Relaxed structures: Fm-3m NaI(100) on Pnma GeSe(100)

5 cells of NaI(100) on 6 of GeSe(100), with [011] along [001]; the film is strained by +1.3% and +0.7% in the plane and −0.2% along its normal. The learned potential PET-MAD placed the film on the substrate, for up to three pairs of terminations. DFT then relaxed up to 6 Å on each side of the interface, with the rest of the substrate held and the rest of the film rigid, and the same atoms of each slab alone.

The interface (60 Ge, 30 I, 30 Na and 60 Se atoms), relaxed in r2SCAN+rVV10:
180
Lattice="0 4.5711 0 -22.7126 0 0 0 0 57.6" pbc="T T F"
Ge -19.879 2.819 6.805
Ge -16.094 2.819 6.805
Ge -12.308 2.819 6.805
Ge -8.523 2.819 6.805
Ge -4.737 2.819 6.805
Ge -0.952 2.819 6.805
Se -21.769 4.536 7.017
Se -17.984 4.536 7.017
Se -14.198 4.536 7.017
Se -10.413 4.536 7.017
Se -6.628 4.536 7.017
Se -2.842 4.536 7.017
Se -19.875 2.262 9.278
Se -16.09 2.262 9.278
Se -12.305 2.262 9.278
Se -8.519 2.262 9.278
Se -4.734 2.262 9.278
Se -0.948 2.262 9.278
Ge -21.769 0.552 9.494
Ge -17.983 0.552 9.494
Ge -14.198 0.552 9.494
Ge -10.412 0.552 9.494
Ge -6.627 0.552 9.494
Ge -2.841 0.552 9.494
Ge -19.873 4.04 12.321
Ge -16.088 4.04 12.321
Ge -12.303 4.04 12.321
Ge -8.517 4.04 12.321
Ge -4.732 4.04 12.321
Ge -0.946 4.04 12.321
Se -21.766 2.337 12.589
Se -17.981 2.337 12.589
Se -14.195 2.337 12.589
Se -10.41 2.337 12.589
Se -6.624 2.337 12.589
Se -2.839 2.337 12.589
Se -19.873 0.052 14.818
Se -16.088 0.052 14.818
Se -12.303 0.052 14.818
Se -8.517 0.052 14.818
Se -4.732 0.052 14.818
Se -0.946 0.052 14.818
Ge -21.766 1.754 15.085
Ge -17.981 1.754 15.085
Ge -14.195 1.754 15.085
Ge -10.41 1.754 15.085
Ge -6.624 1.754 15.085
Ge -2.839 1.754 15.085
Ge -19.873 2.817 17.773
Ge -16.088 2.817 17.773
Ge -12.303 2.817 17.773
Ge -8.517 2.817 17.773
Ge -4.732 2.817 17.773
Ge -0.946 2.817 17.773
Se -21.766 4.519 18.041
Se -17.981 4.519 18.041
Se -14.195 4.519 18.041
Se -10.41 4.519 18.041
Se -6.624 4.519 18.041
Se -2.839 4.519 18.041
Se -19.873 2.234 20.27
Se -16.088 2.234 20.27
Se -12.303 2.234 20.27
Se -8.517 2.234 20.27
Se -4.732 2.234 20.27
Se -0.946 2.234 20.27
Ge -21.766 0.531 20.538
Ge -17.981 0.531 20.538
Ge -14.195 0.531 20.538
Ge -10.41 0.531 20.538
Ge -6.624 0.531 20.538
Ge -2.839 0.531 20.538
Ge -19.873 4.04 23.226
Ge -16.088 4.04 23.226
Ge -12.303 4.04 23.226
Ge -8.517 4.04 23.226
Ge -4.732 4.04 23.226
Ge -0.946 4.04 23.226
Se -21.766 2.337 23.493
Se -17.981 2.337 23.493
Se -14.195 2.337 23.493
Se -10.41 2.337 23.493
Se -6.624 2.337 23.493
Se -2.839 2.337 23.493
Se -19.873 0.052 25.722
Se -16.088 0.052 25.722
Se -12.303 0.052 25.722
Se -8.517 0.052 25.722
Se -4.732 0.052 25.722
Se -0.946 0.052 25.722
Ge -21.766 1.754 25.99
Ge -17.981 1.754 25.99
Ge -14.195 1.754 25.99
Ge -10.41 1.754 25.99
Ge -6.624 1.754 25.99
Ge -2.839 1.754 25.99
Ge -12.288 2.848 28.792
Ge -16.08 2.858 28.812
Ge -8.496 2.85 28.797
Ge -4.704 2.858 28.837
Ge -19.865 2.863 28.864
Ge -0.927 2.862 28.879
Se -21.754 0.016 28.979
Se -17.971 0.01 28.978
Se -6.605 0.001 28.99
Se -2.817 0.013 28.978
Se -14.179 4.569 29.003
Se -10.393 4.564 29.014
Se -16.068 2.277 31.316
Se -12.286 2.27 31.284
Se -8.501 2.273 31.292
Se -4.721 2.278 31.35
Se -19.848 2.28 31.39
Se -0.93 2.28 31.412
Ge -21.743 0.532 31.486
Ge -17.95 0.535 31.471
Ge -14.176 0.548 31.478
Ge -6.617 0.542 31.471
Ge -2.832 0.533 31.478
Ge -10.393 0.553 31.484
Na -19.315 3.068 34.807
Na -14.769 3.088 34.834
Na -10.232 3.091 34.846
Na -5.692 3.079 34.82
Na -1.147 3.063 34.801
I -21.586 0.786 34.9
I -17.032 0.791 34.877
I -12.496 0.788 34.859
I -7.971 0.789 34.865
I -3.428 0.788 34.89
Na -12.504 0.791 38.039
Na -7.96 0.791 38.042
I -19.316 3.076 38.03
I -14.774 3.077 38.036
I -10.232 3.077 38.039
I -5.691 3.076 38.033
I -1.148 3.075 38.03
Na -21.589 0.79 38.065
Na -17.047 0.791 38.05
Na -3.417 0.79 38.059
I -21.589 0.79 41.231
I -17.047 0.79 41.231
I -12.504 0.79 41.231
I -7.962 0.79 41.231
I -3.419 0.79 41.231
Na -19.318 3.076 41.231
Na -14.775 3.076 41.231
Na -10.233 3.076 41.231
Na -5.69 3.076 41.231
Na -1.148 3.076 41.231
Na -21.589 0.79 44.416
Na -17.047 0.79 44.416
Na -12.504 0.79 44.416
Na -7.962 0.79 44.416
Na -3.419 0.79 44.416
I -19.318 3.076 44.416
I -14.775 3.076 44.416
I -10.233 3.076 44.416
I -5.69 3.076 44.416
I -1.148 3.076 44.416
I -21.587 0.791 47.563
I -17.044 0.791 47.563
I -12.502 0.791 47.563
I -7.959 0.791 47.563
I -3.417 0.791 47.563
Na -19.304 3.081 47.627
Na -14.762 3.081 47.627
Na -10.219 3.081 47.627
Na -5.677 3.081 47.627
Na -1.134 3.081 47.627
Na -21.582 0.79 50.657
Na -17.039 0.79 50.657
Na -12.497 0.79 50.657
Na -7.954 0.79 50.657
Na -3.412 0.79 50.657
I -19.312 3.074 50.824
I -14.77 3.074 50.824
I -10.227 3.074 50.824
I -5.685 3.074 50.824
I -1.142 3.074 50.824

The strained slab of Fm-3m NaI(100) alone (30 I and 30 Na atoms), relaxed in r2SCAN+rVV10:
60
Lattice="0 4.5711 0 -22.7126 0 0 0 0 30.24" pbc="T T F"
I -21.592 0.783 7.14
I -17.047 0.793 7.126
I -12.502 0.793 7.121
I -7.966 0.793 7.125
I -3.419 0.79 7.125
Na -19.317 3.073 7.29
Na -14.769 3.074 7.287
Na -10.225 3.066 7.288
Na -5.692 3.075 7.288
Na -1.147 3.068 7.294
Na -21.581 0.789 10.308
Na -17.043 0.785 10.312
Na -12.504 0.785 10.309
Na -7.963 0.797 10.312
Na -3.416 0.797 10.307
I -19.315 3.076 10.383
I -14.774 3.079 10.376
I -10.235 3.079 10.378
I -5.694 3.084 10.377
I -1.149 3.079 10.382
I -21.591 0.792 13.526
I -17.048 0.792 13.526
I -12.506 0.792 13.526
I -7.963 0.792 13.526
I -3.421 0.792 13.526
Na -19.319 3.078 13.526
Na -14.777 3.078 13.526
Na -10.235 3.078 13.526
Na -5.692 3.078 13.526
Na -1.149 3.078 13.526
Na -21.591 0.792 16.711
Na -17.048 0.792 16.711
Na -12.506 0.792 16.711
Na -7.963 0.792 16.711
Na -3.421 0.792 16.711
I -19.319 3.078 16.711
I -14.777 3.078 16.711
I -10.235 3.078 16.711
I -5.692 3.078 16.711
I -1.149 3.078 16.711
I -21.588 0.793 19.858
I -17.046 0.793 19.858
I -12.503 0.793 19.858
I -7.961 0.793 19.858
I -3.418 0.793 19.858
Na -19.306 3.083 19.922
Na -14.764 3.083 19.922
Na -10.221 3.083 19.922
Na -5.678 3.083 19.922
Na -1.136 3.083 19.922
Na -21.583 0.792 22.952
Na -17.041 0.792 22.952
Na -12.498 0.792 22.952
Na -7.956 0.792 22.952
Na -3.413 0.792 22.952
I -19.314 3.076 23.119
I -14.771 3.076 23.119
I -10.229 3.076 23.119
I -5.686 3.076 23.119
I -1.144 3.076 23.119
